Relaxed structures: Tl2MnSiSe4

In Tl2MnSiSe4, every Se atom was replaced by S or Te. Each began in the structure of Tl2MnSiSe4, and the atoms and the lattice relaxed within its symmetry.

Tl2MnSiSe4 (I-42m), spin-polarized, relaxed in PBEsol:
{"group": "I-42m", "cell": {"a": 7.924, "c": 6.39}, "sites": [["Mn", "2a", 0, 0, 0], ["Se", "8i", 0.1612, 0.1612, 0.7232], ["Si", "2b", 0, 0, 0.5], ["Tl", "4c", 0, 0.5, 0]]}

Tl2MnSiSe4 (I-42m), spin-polarized, relaxed in r2SCAN+rVV10:
{"group": "I-42m", "cell": {"a": 8.002, "c": 6.478}, "sites": [["Mn", "2a", 0, 0, 0], ["Se", "8i", 0.1596, 0.1596, 0.7189], ["Si", "2b", 0, 0, 0.5], ["Tl", "4c", 0, 0.5, 0]]}

Tl2MnSiSe4 (I-42m), spin-polarized, relaxed in HISS:
{"group": "I-42m", "cell": {"a": 8.092, "c": 6.552}, "sites": [["Mn", "2a", 0, 0, 0], ["Se", "8i", 0.1569, 0.1569, 0.714], ["Si", "2b", 0, 0, 0.5], ["Tl", "4c", 0, 0.5, 0]]}

Tl2MnSiS4 (I-42m), spin-polarized, unstable to distortion according to a learned potential, relaxed in PBEsol:
{"group": "I-42m", "cell": {"a": 7.664, "c": 6.174}, "sites": [["Mn", "2a", 0, 0, 0], ["S", "8i", 0.1543, 0.1543, 0.7187], ["Si", "2b", 0, 0, 0.5], ["Tl", "4c", 0, 0.5, 0]]}

Tl2MnSiS4 (I-42m), spin-polarized, unstable to distortion according to a learned potential, relaxed in r2SCAN:
{"group": "I-42m", "cell": {"a": 7.826, "c": 6.279}, "sites": [["Mn", "2a", 0, 0, 0], ["S", "8i", 0.1514, 0.1514, 0.7136], ["Si", "2b", 0, 0, 0.5], ["Tl", "4c", 0, 0.5, 0]]}

Tl2MnSiS4 (I-42m), spin-polarized, unstable to distortion according to a learned potential, relaxed in r2SCAN+rVV10:
{"group": "I-42m", "cell": {"a": 7.731, "c": 6.247}, "sites": [["Mn", "2a", 0, 0, 0], ["S", "8i", 0.1534, 0.1534, 0.7142], ["Si", "2b", 0, 0, 0.5], ["Tl", "4c", 0, 0.5, 0]]}

Tl2MnSiS4 (I-42m), spin-polarized, unstable to distortion according to a learned potential, relaxed in HISS:
{"group": "I-42m", "cell": {"a": 7.818, "c": 6.31}, "sites": [["Mn", "2a", 0, 0, 0], ["S", "8i", 0.1509, 0.1509, 0.7098], ["Si", "2b", 0, 0, 0.5], ["Tl", "4c", 0, 0.5, 0]]}

Tl2MnSiTe4 (I-42m), spin-polarized, relaxed in PBEsol:
{"group": "I-42m", "cell": {"a": 8.334, "c": 6.745}, "sites": [["Mn", "2a", 0, 0, 0], ["Si", "2b", 0, 0, 0.5], ["Te", "8i", 0.1704, 0.1704, 0.7319], ["Tl", "4c", 0, 0.5, 0]]}

Tl2MnSiTe4 (I-42m), spin-polarized, relaxed in r2SCAN:
{"group": "I-42m", "cell": {"a": 8.583, "c": 6.94}, "sites": [["Mn", "2a", 0, 0, 0], ["Si", "2b", 0, 0, 0.5], ["Te", "8i", 0.1649, 0.1649, 0.7254], ["Tl", "4c", 0, 0.5, 0]]}

Tl2MnSiTe4 (I-42m), spin-polarized, relaxed in r2SCAN+rVV10:
{"group": "I-42m", "cell": {"a": 8.457, "c": 6.889}, "sites": [["Mn", "2a", 0, 0, 0], ["Si", "2b", 0, 0, 0.5], ["Te", "8i", 0.1676, 0.1676, 0.7265], ["Tl", "4c", 0, 0.5, 0]]}

Tl2MnSiTe4 (I-42m), spin-polarized, relaxed in HISS:
{"group": "I-42m", "cell": {"a": 8.545, "c": 6.984}, "sites": [["Mn", "2a", 0, 0, 0], ["Si", "2b", 0, 0, 0.5], ["Te", "8i", 0.1647, 0.1647, 0.7205], ["Tl", "4c", 0, 0.5, 0]]}

Tl2MnSiS4 (I-42m), held on the lattice of Tl2MnSiSe4, spin-polarized, relaxed in HSE06:
{"group": "I-42m", "cell": {"a": 8.14, "c": 6.564}, "sites": [["Mn", "2a", 0, 0, 0], ["S", "8i", 0.1443, 0.1443, 0.7091], ["Si", "2b", 0, 0, 0.5], ["Tl", "4c", 0, 0.5, 0]]}

Tl2MnSiS4 (I-42m), held on the lattice of Tl2MnSiSe4, spin-polarized, relaxed in PBEsol:
{"group": "I-42m", "cell": {"a": 7.924, "c": 6.39}, "sites": [["Mn", "2a", 0, 0, 0], ["S", "8i", 0.1481, 0.1481, 0.7165], ["Si", "2b", 0, 0, 0.5], ["Tl", "4c", 0, 0.5, 0]]}

Tl2MnSiS4 (I-42m), held on the lattice of Tl2MnSiSe4, spin-polarized, relaxed in r2SCAN:
{"group": "I-42m", "cell": {"a": 8.108, "c": 6.517}, "sites": [["Mn", "2a", 0, 0, 0], ["S", "8i", 0.1451, 0.1451, 0.7111], ["Si", "2b", 0, 0, 0.5], ["Tl", "4c", 0, 0.5, 0]]}

Tl2MnSiS4 (I-42m), held on the lattice of Tl2MnSiSe4, spin-polarized, relaxed in r2SCAN+rVV10:
{"group": "I-42m", "cell": {"a": 8.001, "c": 6.479}, "sites": [["Mn", "2a", 0, 0, 0], ["S", "8i", 0.1473, 0.1473, 0.7118], ["Si", "2b", 0, 0, 0.5], ["Tl", "4c", 0, 0.5, 0]]}

Tl2MnSiS4 (I-42m), held on the lattice of Tl2MnSiSe4, spin-polarized, relaxed in HISS:
{"group": "I-42m", "cell": {"a": 8.091, "c": 6.551}, "sites": [["Mn", "2a", 0, 0, 0], ["S", "8i", 0.1447, 0.1447, 0.7076], ["Si", "2b", 0, 0, 0.5], ["Tl", "4c", 0, 0.5, 0]]}
